Relaxed structures from a DFT study of Al(C2H5)2I adsorbed on Al/Sc-terminated Al3Sc(111)

They can include metastable forms and reference structures, such as a clean host or a free molecule. Learned potentials proposed many of the starting structures, and made any amorphous part.

A slab (Al49C4H10ISc16), relaxed in rev-vdW-DF2 with the first 32 atoms held:
80
Lattice="11.5808 0 0 -5.7904 10.0292 0 0 0 25" pbc="T T F"
Sc 0 0 6
Al 2.895 0 6
Sc 5.79 0 6
Al 8.686 0 6
Al -1.448 2.507 6
Al 1.448 2.507 6
Al 4.343 2.507 6
Al 7.238 2.507 6
Sc -2.895 5.015 6
Al 0 5.015 6
Sc 2.895 5.015 6
Al 5.79 5.015 6
Al -4.343 7.522 6
Al -1.448 7.522 6
Al 1.448 7.522 6
Al 4.343 7.522 6
Al 1.448 0.836 8.364
Al 4.343 0.836 8.364
Al 7.238 0.836 8.364
Al 10.133 0.836 8.364
Sc 0 3.343 8.364
Al 2.895 3.343 8.364
Sc 5.79 3.343 8.364
Al 8.686 3.343 8.364
Al -1.448 5.85 8.364
Al 1.448 5.85 8.364
Al 4.343 5.85 8.364
Al 7.238 5.85 8.364
Sc -2.895 8.358 8.364
Al 0 8.358 8.364
Sc 2.895 8.358 8.364
Al 5.79 8.358 8.364
Sc 2.892 1.668 10.706
Sc 8.68 1.679 10.724
Al -1.45 4.169 10.739
Al -2.905 6.701 10.738
Sc 0.023 6.681 10.735
Sc 5.796 6.691 10.698
Al 1.448 9.218 10.747
Al -0.001 1.716 10.777
Al 5.777 1.695 10.792
Al 1.443 4.163 10.771
Al 4.349 4.175 10.796
Al 7.195 4.162 10.775
Al 2.914 6.703 10.772
Al -4.309 9.178 10.77
Al -1.47 9.185 10.796
Al 4.31 9.183 10.772
Sc 0.005 0.01 13.054
Al -0.087 4.947 13.107
Sc 8.664 5.025 13.074
Al -1.485 7.513 13.096
Al 1.472 7.636 13.123
Sc 5.786 0.008 13.187
Al 1.43 2.503 13.235
Al 4.334 2.549 13.235
Al 7.215 2.562 13.223
Al 5.767 5.013 13.247
Sc 2.854 5.053 13.171
Al -4.333 7.561 13.211
Al 4.369 7.561 13.192
Al 2.916 10.008 13.215
Al -1.449 2.525 13.276
Al -2.92 10.028 13.266
H 6.412 0.696 15.25
Al -0.563 8.227 15.445
H -2.952 5.985 15.64
I 1.615 6.06 15.724
C 0.19 10.011 15.996
H 4.096 1.054 16.349
H -1.485 5.217 16.317
C -2.277 5.954 16.522
H 1.096 9.725 16.565
C -1.71 7.345 16.814
C 5.009 0.768 16.895
H -2.537 8.057 16.991
H 5.469 1.696 17.273
H -2.883 5.564 17.357
H 4.697 0.175 17.767
H -1.127 7.322 17.753

A slab (Al49C4H10ISc16), relaxed in rev-vdW-DF2 with the first 32 atoms held:
80
Lattice="11.5808 0 0 -5.7904 10.0292 0 0 0 25" pbc="T T F"
Sc 0 0 6
Al 2.895 0 6
Sc 5.79 0 6
Al 8.686 0 6
Al -1.448 2.507 6
Al 1.448 2.507 6
Al 4.343 2.507 6
Al 7.238 2.507 6
Sc -2.895 5.015 6
Al 0 5.015 6
Sc 2.895 5.015 6
Al 5.79 5.015 6
Al -4.343 7.522 6
Al -1.448 7.522 6
Al 1.448 7.522 6
Al 4.343 7.522 6
Al 1.448 0.836 8.364
Al 4.343 0.836 8.364
Al 7.238 0.836 8.364
Al 10.133 0.836 8.364
Sc 0 3.343 8.364
Al 2.895 3.343 8.364
Sc 5.79 3.343 8.364
Al 8.686 3.343 8.364
Al -1.448 5.85 8.364
Al 1.448 5.85 8.364
Al 4.343 5.85 8.364
Al 7.238 5.85 8.364
Sc -2.895 8.358 8.364
Al 0 8.358 8.364
Sc 2.895 8.358 8.364
Al 5.79 8.358 8.364
Sc 2.885 1.669 10.716
Sc 8.678 1.673 10.718
Sc -0.006 6.684 10.72
Sc 5.792 6.689 10.693
Al -0.009 1.704 10.773
Al 5.783 1.71 10.776
Al -1.434 4.163 10.765
Al 1.436 4.174 10.797
Al 4.346 4.177 10.794
Al 7.214 4.162 10.756
Al -2.899 6.715 10.765
Al 2.896 6.7 10.798
Al -4.327 9.181 10.762
Al -1.488 9.173 10.776
Al 1.468 9.181 10.768
Al 4.312 9.185 10.756
Sc 5.782 0.001 13.062
Sc 8.659 5.014 13.073
Sc 5.777 10.013 13.071
Al 1.385 2.472 13.198
Al 4.377 2.496 13.19
Al -0.075 4.965 13.178
Sc 2.874 5.009 13.238
Al 5.771 5.001 13.191
Al -4.339 7.536 13.174
Al 4.334 7.522 13.194
Al 1.45 7.583 13.18
Al 2.883 9.999 13.24
Al -1.452 2.512 13.267
Al 7.212 2.516 13.251
Al -1.475 7.526 13.273
Al -2.914 9.998 13.262
H 8.003 5.373 15.458
H 5.766 9.288 15.452
Al 4.814 6.149 15.687
I 2.466 4.827 16.123
H 6.019 3.914 16.214
H 3.503 8.32 16.219
C 7.641 5.331 16.509
C 5.548 9.001 16.505
C 6.162 4.949 16.571
C 4.47 7.92 16.573
H 7.837 6.334 16.922
H 6.512 8.664 16.917
H 8.29 4.615 17.039
H 5.261 9.926 17.031
H 5.834 4.95 17.629
H 4.309 7.639 17.633

A slab (Al49C4H10ISc16), relaxed in rev-vdW-DF2 with the first 32 atoms held:
80
Lattice="11.5808 0 0 -5.7904 10.0292 0 0 0 25" pbc="T T F"
Sc 0 0 6
Al 2.895 0 6
Sc 5.79 0 6
Al 8.686 0 6
Al -1.448 2.507 6
Al 1.448 2.507 6
Al 4.343 2.507 6
Al 7.238 2.507 6
Sc -2.895 5.015 6
Al 0 5.015 6
Sc 2.895 5.015 6
Al 5.79 5.015 6
Al -4.343 7.522 6
Al -1.448 7.522 6
Al 1.448 7.522 6
Al 4.343 7.522 6
Al 1.448 0.836 8.364
Al 4.343 0.836 8.364
Al 7.238 0.836 8.364
Al 10.133 0.836 8.364
Sc 0 3.343 8.364
Al 2.895 3.343 8.364
Sc 5.79 3.343 8.364
Al 8.686 3.343 8.364
Al -1.448 5.85 8.364
Al 1.448 5.85 8.364
Al 4.343 5.85 8.364
Al 7.238 5.85 8.364
Sc -2.895 8.358 8.364
Al 0 8.358 8.364
Sc 2.895 8.358 8.364
Al 5.79 8.358 8.364
Sc 2.894 1.678 10.719
Sc 8.682 1.681 10.716
Sc -0.002 6.683 10.692
Sc 5.785 6.692 10.718
Al -0.002 1.717 10.776
Al 5.788 1.684 10.797
Al -1.429 4.171 10.762
Al 1.421 4.168 10.765
Al 4.363 4.176 10.765
Al 7.206 4.171 10.773
Al -2.904 6.717 10.756
Al 2.898 6.716 10.757
Al -4.322 9.182 10.768
Al -1.46 9.186 10.798
Al 1.45 9.191 10.794
Al 4.305 9.181 10.776
Sc -0.005 0.007 13.062
Sc -2.888 5.034 13.071
Sc 2.882 5.037 13.073
Sc 5.785 0.021 13.239
Al 4.348 2.597 13.178
Al 7.237 2.579 13.198
Al -0.01 5.004 13.173
Al -4.323 7.548 13.239
Al -1.452 7.529 13.193
Al 1.449 7.546 13.19
Al -2.947 9.997 13.18
Al 2.922 10.005 13.19
Al -1.431 2.54 13.262
Al 1.43 2.529 13.272
Al 5.784 5.016 13.267
Al 4.321 7.54 13.251
H -2.277 5.411 15.451
H 2.244 5.424 15.454
Al -0.029 7.798 15.685
I 5.742 0.464 16.123
H -2.564 7.858 16.214
H 2.508 7.869 16.218
C -2.14 5.745 16.504
C 2.09 5.754 16.505
C -1.737 7.219 16.57
C 1.682 7.226 16.57
H -1.37 5.077 16.921
H 1.317 5.082 16.909
H -3.087 5.536 17.027
H 3.031 5.547 17.041
H -1.574 7.5 17.629
H 1.512 7.506 17.628

A slab (Al49C4H10ISc16), relaxed in rev-vdW-DF2 with the first 32 atoms held:
80
Lattice="11.5808 0 0 -5.7904 10.0292 0 0 0 25" pbc="T T F"
Sc 0 0 6
Al 2.895 0 6
Sc 5.79 0 6
Al 8.686 0 6
Al -1.448 2.507 6
Al 1.448 2.507 6
Al 4.343 2.507 6
Al 7.238 2.507 6
Sc -2.895 5.015 6
Al 0 5.015 6
Sc 2.895 5.015 6
Al 5.79 5.015 6
Al -4.343 7.522 6
Al -1.448 7.522 6
Al 1.448 7.522 6
Al 4.343 7.522 6
Al 1.448 0.836 8.364
Al 4.343 0.836 8.364
Al 7.238 0.836 8.364
Al 10.133 0.836 8.364
Sc 0 3.343 8.364
Al 2.895 3.343 8.364
Sc 5.79 3.343 8.364
Al 8.686 3.343 8.364
Al -1.448 5.85 8.364
Al 1.448 5.85 8.364
Al 4.343 5.85 8.364
Al 7.238 5.85 8.364
Sc -2.895 8.358 8.364
Al 0 8.358 8.364
Sc 2.895 8.358 8.364
Al 5.79 8.358 8.364
Sc 2.895 1.683 10.715
Sc 8.687 1.677 10.723
Sc -0.002 6.692 10.717
Sc 5.787 6.681 10.697
Al 0 1.683 10.797
Al 5.791 1.716 10.774
Al -1.427 4.175 10.765
Al 1.414 4.169 10.768
Al 4.365 4.17 10.76
Al 7.212 4.167 10.769
Al -2.891 6.713 10.755
Al 2.889 6.721 10.755
Al -4.339 9.191 10.797
Al -1.482 9.183 10.775
Al 1.471 9.182 10.766
Al 4.332 9.185 10.796
Sc 5.79 0.009 13.061
Sc -2.905 5.038 13.077
Sc 2.9 5.031 13.051
Sc -0.002 0.019 13.24
Al -1.437 2.598 13.18
Al 1.447 2.575 13.199
Al 5.782 5.001 13.193
Al -4.332 7.549 13.179
Al -1.462 7.543 13.238
Al 1.47 7.546 13.243
Al 4.335 7.525 13.203
Al -2.863 10.011 13.189
Al 2.847 9.991 13.183
Al 4.361 2.543 13.264
Al 7.226 2.529 13.276
Al -0.005 5.015 13.262
H 8.319 5.552 15.501
Al 6.011 7.816 15.688
I -0.101 0.453 16.13
H 4.348 5.893 16.132
H 3.472 7.426 16.135
H -3.018 8.002 16.191
C 8.147 5.893 16.547
C 4.397 6.94 16.49
C -3.832 7.37 16.585
H 7.363 5.233 16.951
H -2.5 5.684 17.094
H -3.976 7.68 17.638
C 4.462 6.969 18.027
H 5.359 6.456 18.408
H 4.489 8.001 18.41
H 3.588 6.475 18.481

A slab (Al49C4H10ISc16), relaxed in rev-vdW-DF2 with the first 32 atoms held:
80
Lattice="11.5808 0 0 -5.7904 10.0292 0 0 0 25" pbc="T T F"
Sc 0 0 6
Al 2.895 0 6
Sc 5.79 0 6
Al 8.686 0 6
Al -1.448 2.507 6
Al 1.448 2.507 6
Al 4.343 2.507 6
Al 7.238 2.507 6
Sc -2.895 5.015 6
Al 0 5.015 6
Sc 2.895 5.015 6
Al 5.79 5.015 6
Al -4.343 7.522 6
Al -1.448 7.522 6
Al 1.448 7.522 6
Al 4.343 7.522 6
Al 1.448 0.836 8.364
Al 4.343 0.836 8.364
Al 7.238 0.836 8.364
Al 10.133 0.836 8.364
Sc 0 3.343 8.364
Al 2.895 3.343 8.364
Sc 5.79 3.343 8.364
Al 8.686 3.343 8.364
Al -1.448 5.85 8.364
Al 1.448 5.85 8.364
Al 4.343 5.85 8.364
Al 7.238 5.85 8.364
Sc -2.895 8.358 8.364
Al 0 8.358 8.364
Sc 2.895 8.358 8.364
Al 5.79 8.358 8.364
Sc 2.888 1.658 10.704
Sc 8.68 1.688 10.712
Al 7.24 4.165 10.73
Sc -0.015 6.685 10.708
Al -0.005 1.688 10.785
Al 5.789 1.698 10.754
Al -1.408 4.16 10.758
Al 1.431 4.166 10.787
Al 4.357 4.159 10.79
Al -2.905 6.715 10.764
Al 2.871 6.697 10.762
Sc 5.776 6.671 10.757
Al -4.343 9.177 10.783
Al -1.494 9.165 10.769
Al 1.467 9.174 10.751
Al 4.313 9.192 10.786
Sc -2.863 5.011 13.04
Sc 0.005 10.019 13.045
Al 4.335 7.578 13.108
Sc -0.002 0.004 13.193
Al 8.642 0.074 13.173
Al -1.416 2.549 13.225
Al 1.438 2.542 13.184
Al 4.37 2.454 13.16
Al 7.218 2.533 13.231
Al 0.004 4.998 13.243
Sc 2.923 5.019 13.173
Al 5.893 4.964 13.196
Al -4.285 7.51 13.227
Al 1.462 7.551 13.188
Al -2.865 9.978 13.214
Al -1.445 7.524 13.265
H 0.806 0.551 15.257
Al 4.17 9.172 15.328
I 4.412 5.258 15.657
C 0.098 0.015 15.935
H -4.421 8.276 16.192
H 7.214 0.282 16.379
H 2.242 7.899 16.44
H -0.299 0.843 16.555
C 2.892 8.726 16.774
C -4.87 9.076 16.802
C 2.042 9.931 17.21
H -4.048 9.593 17.325
H 8.453 0.745 17.554
H 3.469 8.334 17.631
H 6.091 8.587 17.57
H 1.358 9.673 18.035
